Relaxed structures: SrSnO3/AgNbO3 on NdScO3(001)

Each layer is strained to the substrate's lattice, and an alloy is one ordered cell. In a superlattice, the layers' middles were held while the interfaces relaxed.

Bulk SrSnO3, strained in its (001) plane, started from a⁻a⁻c⁻ tilts (SrSnO3), relaxed in r2SCAN:
{"group": "C2/c", "cell": {"a": 9.922, "b": 5.683, "c": 5.683, "beta": 124.44}, "sites": [["O", "4e", 0, 0.2909, 0.75], ["O", "8f", 0.2318, 0.0462, 0.6857], ["Sn", "4c", 0.25, 0.25, 0], ["Sr", "4e", 0, 0.2545, 0.25]]}

A superlattice of the two layers (11 Ag, 11 Nb, 72 O, 13 Sn and 13 Sr atoms), relaxed in r2SCAN:
120
Lattice="5.683 0 0 0 5.683 0 0 0 47.7688" pbc="T T T"
Sn 2.83 2.817 0.003
Nb 0.009 5.662 0.025
O 4.449 4.092 0.148
O 4.147 1.193 0.157
Ag 5.608 2.864 1.943
O 0.395 5.659 1.936
Ag 2.802 5.658 1.918
O 2.441 2.816 1.98
O 4.404 1.564 3.625
O 4.116 4.423 3.611
Nb 5.451 0.028 3.855
Nb 2.591 2.816 3.912
O 1.545 1.276 4.159
O 1.265 4.121 4.166
O 5.303 0.019 5.819
O 3.22 2.87 5.818
Ag 2.77 5.637 5.836
Ag 5.626 2.848 5.875
O 1.421 1.42 7.5
O 1.421 4.262 7.5
Nb 0 0 7.756
Nb 2.841 2.841 7.756
O 4.262 1.421 8.013
O 4.262 4.263 8.013
O 0.382 0 9.695
Ag 2.867 0 9.695
O 2.459 2.841 9.695
Ag 5.658 2.842 9.695
O 4.262 1.421 11.378
O 4.262 4.263 11.378
Nb 0 0 11.635
Nb 2.841 2.841 11.635
O 1.421 1.42 11.891
O 1.421 4.262 11.891
Ag 2.816 0 13.574
O 5.301 0 13.574
Ag 0.025 2.841 13.574
O 3.224 2.842 13.574
O 1.558 1.274 15.228
O 1.283 4.115 15.259
Nb 0.024 0.232 15.502
Nb 2.822 3.068 15.504
O 4.456 1.597 15.759
O 4.071 4.432 15.773
Ag 2.835 0.115 17.4
O 2.491 2.701 17.429
Ag 0.027 2.953 17.425
O 0.349 5.623 17.437
O 4.382 4.08 19.09
O 4.11 1.186 19.218
Nb 5.678 0.145 19.384
Nb 2.877 3 19.364
O 1.618 4.373 19.581
O 1.291 1.477 19.663
O 3.2 2.804 21.285
O 5.38 5.468 21.281
Sr 2.831 0.159 21.398
Ag 0.011 2.927 21.462
O 1.222 1.605 23.014
O 1.697 4.511 23.178
Sn 2.844 2.836 23.352
Sn 0.011 5.645 23.35
O 4.045 1.182 23.561
O 4.434 4.08 23.709
O 0.358 0.099 25.387
Sr 5.657 2.674 25.377
O 2.481 2.835 25.388
Sr 2.88 5.522 25.391
O 4.473 4.046 27.14
O 4.062 1.205 27.168
Sn 2.845 2.828 27.425
Sn 0.004 5.675 27.424
O 1.222 1.611 27.721
O 1.632 4.457 27.682
Sr 2.812 0.145 29.456
O 3.206 2.776 29.464
Sr 0.03 2.988 29.459
O 5.323 5.599 29.463
O 1.216 1.624 31.222
O 1.626 4.466 31.222
Sn 0 0 31.499
Sn 2.841 2.841 31.499
O 4.057 1.217 31.775
O 4.467 4.059 31.775
O 0.365 0.07 33.533
Sr 5.653 2.689 33.533
O 2.477 2.912 33.533
Sr 2.871 5.53 33.533
O 4.057 1.217 35.29
O 4.467 4.059 35.29
Sn 0 0 35.566
Sn 2.841 2.841 35.566
O 1.216 1.624 35.843
O 1.626 4.466 35.843
Sr 2.812 0.153 37.6
O 3.206 2.771 37.6
Sr 0.03 2.994 37.6
O 5.318 5.613 37.6
O 1.211 1.619 39.366
O 1.63 4.46 39.364
Sn 2.842 2.831 39.636
Sn 5.682 5.673 39.635
O 4.053 1.203 39.916
O 4.471 4.044 39.916
O 0.358 0.045 41.674
Sr 5.653 2.67 41.676
O 2.484 2.891 41.675
Sr 2.869 5.511 41.674
O 4.055 1.182 43.448
O 4.468 4.026 43.457
Sn 2.837 2.807 43.71
Sn 0.003 5.651 43.709
O 1.214 1.591 43.977
O 1.624 4.433 43.983
O 3.195 2.741 45.743
Sr 2.832 0.084 45.751
Sr 0.018 2.934 45.751
O 5.36 5.606 45.763
O 1.284 1.449 47.421
O 1.496 4.349 47.406
